Relaxed structures: P63mc AlN(11-20) on P-4m2 Ga2AsP(100) [zincblende (110)]

3 cells of AlN(11-20) on 4 of Ga2AsP(100), with [1-100] along [001]; the film is strained by +4.9% and +3.5% in the plane and −1.7% along its normal. The learned potential PET-MAD placed the film on the substrate, for up to three pairs of terminations. DFT then relaxed up to 6 Å on each side of the interface, with the rest of the substrate held and the rest of the film rigid, and the same atoms of each slab alone.

The interface (72 Al, 24 As, 48 Ga, 72 N and 24 P atoms), relaxed in r2SCAN+rVV10:
240
Lattice="0 5.5611 0 -15.6489 0 0 0 0 53.76" pbc="T T F"
As -11.736 0.17 6.817
As -7.824 0.17 6.817
As -3.912 0.17 6.817
As 0 0.17 6.817
Ga -13.693 4.547 7.552
Ga -9.781 4.547 7.552
Ga -5.869 4.547 7.552
Ga -1.956 4.547 7.552
Ga -15.642 1.435 8.939
Ga -11.73 1.435 8.939
Ga -7.818 1.435 8.939
Ga -3.906 1.435 8.939
P -13.687 2.784 9.086
P -9.775 2.784 9.086
P -5.863 2.784 9.086
P -1.951 2.784 9.086
As -15.645 0.038 10.978
As -11.733 0.038 10.978
As -7.821 0.038 10.978
As -3.908 0.038 10.978
Ga -13.689 4.15 11.036
Ga -9.776 4.15 11.036
Ga -5.864 4.15 11.036
Ga -1.952 4.15 11.036
Ga -11.737 1.439 12.964
Ga -7.824 1.439 12.964
Ga -3.912 1.439 12.964
Ga 0 1.439 12.964
P -13.693 2.781 12.964
P -9.781 2.781 12.964
P -5.868 2.781 12.964
P -1.956 2.781 12.964
As -11.737 0 14.92
As -7.824 0 14.92
As -3.912 0 14.92
As 0 0 14.92
Ga -13.693 4.122 14.92
Ga -9.781 4.122 14.92
Ga -5.868 4.122 14.92
Ga -1.956 4.122 14.92
Ga -11.737 1.439 16.876
Ga -7.824 1.439 16.876
Ga -3.912 1.439 16.876
Ga 0 1.439 16.876
P -13.693 2.781 16.876
P -9.781 2.781 16.876
P -5.868 2.781 16.876
P -1.956 2.781 16.876
As -11.737 0 18.832
As -7.824 0 18.832
As -3.912 0 18.832
As 0 0 18.832
Ga -13.693 4.122 18.832
Ga -9.781 4.122 18.832
Ga -5.868 4.122 18.832
Ga -1.956 4.122 18.832
Ga -11.737 1.439 20.788
Ga -7.824 1.439 20.788
Ga -3.912 1.439 20.788
Ga 0 1.439 20.788
P -13.693 2.781 20.788
P -9.781 2.781 20.788
P -5.868 2.781 20.788
P -1.956 2.781 20.788
As -11.737 0 22.744
As -7.824 0 22.744
As -3.912 0 22.744
As 0 0 22.744
Ga -13.693 4.122 22.744
Ga -9.781 4.122 22.744
Ga -5.868 4.122 22.744
Ga -1.956 4.122 22.744
P -1.949 2.765 24.637
Ga -3.933 1.441 24.738
Ga -15.618 1.467 24.663
Ga -11.7 1.451 24.698
P -13.657 2.792 24.659
P -9.757 2.751 24.724
P -5.888 2.775 24.736
Ga -7.822 1.365 24.767
Ga -1.875 4.254 26.434
Ga -13.658 4.253 26.495
As -15.591 0.158 26.642
As -11.665 0.031 26.687
As -7.904 5.4 26.744
As -3.925 5.524 26.706
Ga -9.863 3.958 26.756
Ga -5.881 3.968 26.807
P -1.778 3.063 28.396
P -13.537 3.083 28.472
Ga -3.04 1.225 28.581
Ga -15.496 1.752 28.634
Ga -12.136 1.294 28.712
Ga -7.757 1.27 28.692
P -5.922 2.576 28.711
P -10.006 2.681 28.917
N -10.381 3.917 30.242
Al -12.424 4.088 30.342
N -7.793 0.211 30.381
N -12.816 0.362 30.364
N -2.603 0.445 30.36
Al -6.847 4.068 30.423
Al -9.642 0.149 30.497
Al -14.858 0.397 30.489
Al -1.737 4.244 30.461
Al -4.419 0.396 30.716
N -15.582 4.32 30.699
N -5.114 4.37 30.762
N -10.3 1.23 31.881
Al -12.269 1.306 31.903
Al -7.049 1.29 31.88
Al -1.789 1.402 31.871
Al -9.637 3.044 31.883
N -12.894 3.129 31.899
N -7.72 3.094 31.856
N -2.467 3.195 31.912
N -15.497 1.408 32.006
N -5.121 1.466 32.024
Al -14.895 3.211 31.954
Al -4.398 3.251 31.989
N -12.891 0.349 33.431
N -7.684 0.335 33.422
N -2.465 0.393 33.408
Al -12.262 4.08 33.425
N -10.284 4.058 33.381
Al -7.016 4.07 33.427
Al -1.79 4.122 33.448
Al -9.631 0.322 33.455
Al -14.878 0.381 33.47
Al -4.434 0.393 33.502
N -15.491 4.128 33.541
N -5.076 4.136 33.553
N -15.497 1.33 35.004
Al -12.254 1.298 34.965
N -10.283 1.3 34.954
Al -7.029 1.302 34.965
N -5.076 1.337 35.008
Al -1.808 1.321 34.964
Al -14.852 3.145 34.996
N -12.874 3.128 34.967
Al -9.64 3.133 34.959
N -7.689 3.126 34.957
N -2.457 3.143 34.972
Al -4.412 3.152 35.002
Al -14.853 0.363 36.501
N -12.89 0.35 36.501
Al -9.636 0.363 36.501
N -7.674 0.35 36.501
Al -4.42 0.363 36.501
N -2.458 0.35 36.501
N -15.498 4.098 36.501
Al -12.245 4.084 36.5
N -10.282 4.098 36.501
Al -7.028 4.084 36.5
N -5.066 4.098 36.501
Al -1.812 4.084 36.5
N -15.498 1.317 38.025
Al -12.245 1.304 38.024
N -10.282 1.317 38.025
Al -7.028 1.304 38.024
N -5.066 1.317 38.025
Al -1.812 1.304 38.024
Al -14.853 3.144 38.025
N -12.89 3.131 38.025
Al -9.636 3.144 38.025
N -7.674 3.131 38.025
Al -4.42 3.144 38.025
N -2.458 3.131 38.025
Al -14.853 0.363 39.549
N -12.89 0.35 39.549
Al -9.636 0.363 39.549
N -7.674 0.35 39.549
Al -4.42 0.363 39.549
N -2.458 0.35 39.549
N -15.498 4.098 39.549
Al -12.245 4.084 39.548
N -10.282 4.098 39.549
Al -7.028 4.084 39.548
N -5.066 4.098 39.549
Al -1.812 4.084 39.548
N -15.498 1.317 41.073
Al -12.245 1.304 41.073
N -10.282 1.317 41.073
Al -7.028 1.304 41.073
N -5.066 1.317 41.073
Al -1.812 1.304 41.073
Al -14.853 3.144 41.073
N -12.89 3.131 41.073
Al -9.636 3.144 41.073
N -7.674 3.131 41.073
Al -4.42 3.144 41.073
N -2.458 3.131 41.073
N -12.893 0.347 42.595
N -7.677 0.347 42.595
N -2.461 0.347 42.595
Al -14.853 0.363 42.595
Al -9.637 0.363 42.595
Al -4.421 0.363 42.595
N -15.502 4.101 42.595
Al -12.246 4.085 42.594
N -10.286 4.101 42.595
Al -7.03 4.085 42.594
N -5.069 4.101 42.595
Al -1.813 4.085 42.594
N -15.5 1.309 44.115
Al -12.251 1.306 44.097
N -10.284 1.309 44.115
Al -7.034 1.306 44.097
N -5.068 1.309 44.115
Al -1.818 1.306 44.097
Al -14.859 3.142 44.097
N -12.892 3.139 44.116
Al -9.642 3.142 44.097
N -7.675 3.139 44.116
Al -4.426 3.142 44.097
N -2.459 3.139 44.116
N -12.908 0.344 45.669
N -7.692 0.344 45.669
N -2.476 0.344 45.669
Al -14.871 0.352 45.698
Al -9.655 0.352 45.698
Al -4.438 0.352 45.698
N -15.517 4.105 45.668
Al -12.264 4.098 45.697
N -10.3 4.105 45.668
Al -7.047 4.098 45.697
N -5.084 4.105 45.668
Al -1.831 4.098 45.697
Al -12.143 1.498 46.933
Al -6.927 1.498 46.933
Al -1.711 1.498 46.933
Al -14.751 2.951 46.933
Al -9.535 2.951 46.933
Al -4.319 2.951 46.933
N -15.581 1.361 47.088
N -10.364 1.361 47.088
N -5.148 1.361 47.088
N -12.973 3.088 47.088
N -7.756 3.088 47.088
N -2.54 3.088 47.088

The strained slab of P63mc AlN(11-20) alone (72 Al and 72 N atoms), relaxed in r2SCAN+rVV10:
144
Lattice="0 5.5611 0 -15.6489 0 0 0 0 30.24" pbc="T T F"
N -12.95 0.43 6.81
N -7.733 0.43 6.81
N -2.517 0.43 6.809
N -15.558 4.268 6.81
N -10.342 4.268 6.81
N -5.125 4.268 6.81
Al -14.732 0.3 6.964
Al -9.516 0.3 6.964
Al -4.3 0.3 6.964
Al -12.124 4.397 6.964
Al -6.908 4.397 6.964
Al -1.692 4.397 6.964
N -15.497 1.448 8.239
Al -12.245 1.44 8.204
N -10.281 1.448 8.239
Al -7.028 1.44 8.204
N -5.065 1.448 8.239
Al -1.812 1.44 8.204
N -12.889 3.249 8.239
N -7.673 3.25 8.238
N -2.457 3.249 8.238
Al -14.853 3.257 8.204
Al -9.637 3.257 8.204
Al -4.42 3.257 8.204
Al -14.839 0.485 9.803
N -12.872 0.481 9.79
Al -9.622 0.486 9.803
N -7.655 0.481 9.789
Al -4.406 0.486 9.803
N -2.439 0.481 9.789
N -15.48 4.215 9.79
Al -12.23 4.212 9.803
N -10.264 4.216 9.79
Al -7.014 4.211 9.803
N -5.047 4.216 9.79
Al -1.798 4.211 9.803
N -15.484 1.445 11.311
Al -12.228 1.428 11.307
N -10.267 1.446 11.312
Al -7.012 1.428 11.307
N -5.051 1.446 11.312
Al -1.796 1.428 11.307
Al -14.836 3.268 11.307
N -12.875 3.251 11.311
Al -9.62 3.269 11.307
N -7.659 3.251 11.311
Al -4.404 3.269 11.307
N -2.443 3.251 11.311
Al -14.836 0.488 12.834
N -12.873 0.474 12.834
Al -9.62 0.488 12.834
N -7.657 0.474 12.834
Al -4.403 0.488 12.834
N -2.441 0.474 12.834
N -15.481 4.222 12.834
Al -12.228 4.208 12.834
N -10.265 4.222 12.834
Al -7.012 4.208 12.834
N -5.049 4.222 12.834
Al -1.795 4.208 12.834
N -15.481 1.442 14.358
Al -12.228 1.428 14.358
N -10.265 1.442 14.358
Al -7.012 1.428 14.358
N -5.049 1.442 14.358
Al -1.795 1.428 14.358
Al -14.836 3.268 14.358
N -12.873 3.255 14.358
Al -9.62 3.268 14.358
N -7.657 3.255 14.358
Al -4.403 3.268 14.358
N -2.441 3.255 14.358
Al -14.836 0.488 15.882
N -12.873 0.474 15.882
Al -9.62 0.488 15.882
N -7.657 0.474 15.882
Al -4.403 0.488 15.882
N -2.441 0.474 15.882
N -15.481 4.222 15.882
Al -12.228 4.208 15.882
N -10.265 4.222 15.882
Al -7.012 4.208 15.882
N -5.049 4.222 15.882
Al -1.795 4.208 15.882
N -15.481 1.442 17.406
Al -12.228 1.428 17.406
N -10.265 1.442 17.406
Al -7.012 1.428 17.406
N -5.049 1.442 17.406
Al -1.795 1.428 17.406
Al -14.836 3.268 17.406
N -12.873 3.255 17.406
Al -9.62 3.268 17.406
N -7.657 3.255 17.406
Al -4.403 3.268 17.406
N -2.441 3.255 17.406
Al -14.836 0.487 18.928
N -12.877 0.471 18.929
Al -9.62 0.487 18.928
N -7.66 0.471 18.929
Al -4.404 0.487 18.928
N -2.444 0.471 18.929
N -15.485 4.225 18.928
Al -12.229 4.21 18.928
N -10.269 4.225 18.928
Al -7.013 4.21 18.928
N -5.053 4.225 18.928
Al -1.797 4.21 18.928
N -15.483 1.433 20.448
Al -12.234 1.43 20.43
N -10.267 1.433 20.448
Al -7.018 1.43 20.43
N -5.051 1.433 20.448
Al -1.801 1.43 20.43
Al -14.842 3.266 20.43
N -12.875 3.264 20.45
Al -9.625 3.266 20.43
N -7.658 3.264 20.45
Al -4.409 3.266 20.43
N -2.442 3.264 20.45
Al -14.854 0.476 22.031
N -12.891 0.469 22.002
Al -9.638 0.476 22.031
N -7.675 0.469 22.002
Al -4.421 0.476 22.031
N -2.459 0.469 22.002
N -15.5 4.229 22.001
Al -12.247 4.222 22.03
N -10.284 4.229 22.001
Al -7.031 4.222 22.03
N -5.067 4.229 22.001
Al -1.814 4.222 22.03
Al -12.127 1.622 23.267
Al -6.91 1.622 23.267
Al -1.694 1.622 23.267
Al -14.734 3.076 23.267
Al -9.518 3.076 23.267
Al -4.302 3.076 23.267
N -15.564 1.485 23.421
N -10.348 1.485 23.421
N -5.131 1.485 23.421
N -12.956 3.212 23.422
N -7.739 3.212 23.422
N -2.523 3.212 23.422

The interface (72 Al, 24 As, 48 Ga, 72 N and 24 P atoms), relaxed in r2SCAN+rVV10:
240
Lattice="0 5.5611 0 -15.6489 0 0 0 0 53.76" pbc="T T F"
P -13.693 2.947 6.791
P -9.78 2.947 6.791
P -5.868 2.947 6.791
P -1.956 2.947 6.791
Ga -11.738 1.808 7.332
Ga -7.826 1.808 7.332
Ga -3.914 1.808 7.332
Ga -0.001 1.808 7.332
Ga -13.688 4.116 8.859
Ga -9.775 4.116 8.859
Ga -5.863 4.116 8.859
Ga -1.951 4.116 8.859
As -15.644 5.553 8.902
As -11.732 5.553 8.902
As -7.82 5.553 8.902
As -3.908 5.553 8.902
Ga -15.647 1.444 10.873
Ga -11.735 1.444 10.873
Ga -7.823 1.444 10.873
Ga -3.91 1.444 10.873
P -13.691 2.796 10.86
P -9.779 2.796 10.86
P -5.867 2.796 10.86
P -1.955 2.796 10.86
As -11.737 0 12.82
As -7.824 0 12.82
As -3.912 0 12.82
As 0 0 12.82
Ga -13.693 4.122 12.82
Ga -9.781 4.122 12.82
Ga -5.868 4.122 12.82
Ga -1.956 4.122 12.82
Ga -11.737 1.439 14.776
Ga -7.824 1.439 14.776
Ga -3.912 1.439 14.776
Ga 0 1.439 14.776
P -13.693 2.781 14.776
P -9.781 2.781 14.776
P -5.868 2.781 14.776
P -1.956 2.781 14.776
As -11.737 0 16.733
As -7.824 0 16.733
As -3.912 0 16.733
As 0 0 16.733
Ga -13.693 4.122 16.733
Ga -9.781 4.122 16.733
Ga -5.868 4.122 16.733
Ga -1.956 4.122 16.733
Ga -11.737 1.439 18.689
Ga -7.824 1.439 18.689
Ga -3.912 1.439 18.689
Ga 0 1.439 18.689
P -13.693 2.781 18.689
P -9.781 2.781 18.689
P -5.868 2.781 18.689
P -1.956 2.781 18.689
As -11.737 0 20.645
As -7.824 0 20.645
As -3.912 0 20.645
As 0 0 20.645
Ga -13.693 4.122 20.645
Ga -9.781 4.122 20.645
Ga -5.868 4.122 20.645
Ga -1.956 4.122 20.645
Ga -11.737 1.439 22.601
Ga -7.824 1.439 22.601
Ga -3.912 1.439 22.601
Ga 0 1.439 22.601
P -13.693 2.781 22.601
P -9.781 2.781 22.601
P -5.868 2.781 22.601
P -1.956 2.781 22.601
As -11.752 0.004 24.514
As -7.802 0.022 24.534
Ga -9.77 4.186 24.476
Ga -1.961 4.048 24.626
Ga -13.722 4.128 24.58
Ga -5.857 4.131 24.56
As -3.902 5.529 24.588
As -0.031 5.555 24.59
Ga -11.675 1.573 26.342
Ga -7.824 1.554 26.403
P -9.744 2.934 26.402
P -13.703 2.768 26.548
Ga -15.625 1.304 26.649
Ga -4.021 1.315 26.602
P -2.036 2.607 26.596
P -5.848 2.818 26.557
As -11.612 0.269 28.3
As -7.811 0.318 28.416
Ga -13.119 4.075 28.445
Ga -9.735 4.307 28.386
Ga -1.859 3.939 28.528
Ga -6.346 4.032 28.557
As -15.641 5.342 28.587
As -4.125 5.435 28.735
N -4.567 1.19 30.216
N -12.462 3.249 30.25
Al -6.564 1.325 30.297
N -1.967 2.99 30.27
N -6.997 3.153 30.26
Al -1.042 1.293 30.376
Al -11.586 1.501 30.395
Al -3.819 2.951 30.422
Al -9.038 3.17 30.379
N -9.785 1.554 30.63
N -14.955 1.586 30.686
Al -14.243 3.168 30.669
Al -3.83 0.29 31.811
N -1.909 0.321 31.784
N -12.313 0.432 31.835
N -7.08 0.361 31.829
N -4.481 4.035 31.797
Al -6.453 4.103 31.809
Al -1.236 4.08 31.798
Al -11.634 4.202 31.762
Al -9.082 0.445 31.869
Al -14.235 0.474 31.921
N -9.684 4.204 31.879
N -14.964 4.253 31.949
N -4.475 1.296 33.312
N -7.082 3.145 33.335
N -1.877 3.126 33.334
N -12.303 3.19 33.316
Al -6.453 1.314 33.353
Al -1.206 1.302 33.356
Al -11.628 1.355 33.367
Al -3.825 3.119 33.375
Al -14.272 3.185 33.432
Al -9.072 3.177 33.366
N -14.916 1.368 33.475
N -9.681 1.36 33.456
Al -14.251 0.385 34.925
N -12.298 0.377 34.889
Al -9.044 0.381 34.913
N -7.067 0.361 34.887
Al -3.834 0.367 34.883
N -1.882 0.356 34.877
N -14.918 4.133 34.927
Al -11.647 4.115 34.877
N -9.686 4.124 34.908
Al -6.45 4.093 34.879
N -4.476 4.096 34.871
Al -1.222 4.095 34.883
N -14.907 1.332 36.417
Al -11.653 1.319 36.417
N -9.69 1.332 36.417
Al -6.437 1.319 36.417
N -4.474 1.332 36.417
Al -1.221 1.319 36.417
N -12.299 3.145 36.417
N -7.082 3.145 36.417
N -1.866 3.145 36.417
Al -14.261 3.159 36.418
Al -9.045 3.159 36.418
Al -3.829 3.159 36.418
Al -14.261 0.378 37.942
N -12.299 0.365 37.942
Al -9.045 0.378 37.942
N -7.082 0.365 37.942
Al -3.829 0.378 37.942
N -1.866 0.365 37.942
N -14.907 4.113 37.941
Al -11.653 4.099 37.941
N -9.69 4.113 37.941
Al -6.437 4.099 37.941
N -4.474 4.113 37.941
Al -1.221 4.099 37.941
N -14.907 1.332 39.466
Al -11.653 1.319 39.465
N -9.69 1.332 39.466
Al -6.437 1.319 39.465
N -4.474 1.332 39.466
Al -1.221 1.319 39.465
N -12.299 3.145 39.466
N -7.082 3.145 39.466
N -1.866 3.145 39.466
Al -14.261 3.159 39.466
Al -9.045 3.159 39.466
Al -3.829 3.159 39.466
Al -14.261 0.378 40.99
N -12.299 0.365 40.99
Al -9.045 0.378 40.99
N -7.082 0.365 40.99
Al -3.829 0.378 40.99
N -1.866 0.365 40.99
N -14.907 4.113 40.99
Al -11.653 4.099 40.989
N -9.69 4.113 40.99
Al -6.437 4.099 40.989
N -4.474 4.113 40.99
Al -1.221 4.099 40.989
N -14.911 1.335 42.512
Al -11.655 1.32 42.511
N -9.694 1.335 42.512
Al -6.438 1.32 42.511
N -4.478 1.335 42.512
Al -1.222 1.32 42.511
N -12.302 3.143 42.512
N -7.086 3.143 42.512
N -1.869 3.143 42.512
Al -14.262 3.158 42.511
Al -9.046 3.158 42.511
Al -3.829 3.158 42.511
Al -14.267 0.376 44.014
N -12.3 0.374 44.033
Al -9.051 0.376 44.014
N -7.084 0.374 44.033
Al -3.834 0.376 44.014
N -1.867 0.374 44.033
N -14.909 4.105 44.032
Al -11.659 4.102 44.014
N -9.692 4.105 44.032
Al -6.443 4.102 44.014
N -4.476 4.105 44.032
Al -1.227 4.102 44.014
N -14.925 1.339 45.585
Al -11.672 1.332 45.614
N -9.709 1.339 45.585
Al -6.456 1.332 45.614
N -4.493 1.339 45.585
Al -1.24 1.332 45.614
Al -14.28 3.147 45.615
N -12.317 3.14 45.586
Al -9.063 3.147 45.615
N -7.101 3.14 45.586
Al -3.847 3.147 45.615
N -1.884 3.14 45.586
Al -14.16 0.186 46.85
Al -8.943 0.186 46.85
Al -3.727 0.186 46.85
Al -11.552 4.293 46.85
Al -6.336 4.293 46.85
Al -1.119 4.293 46.85
N -12.381 0.322 47.005
N -7.165 0.322 47.005
N -1.948 0.322 47.005
N -14.989 4.157 47.005
N -9.773 4.157 47.005
N -4.557 4.157 47.005
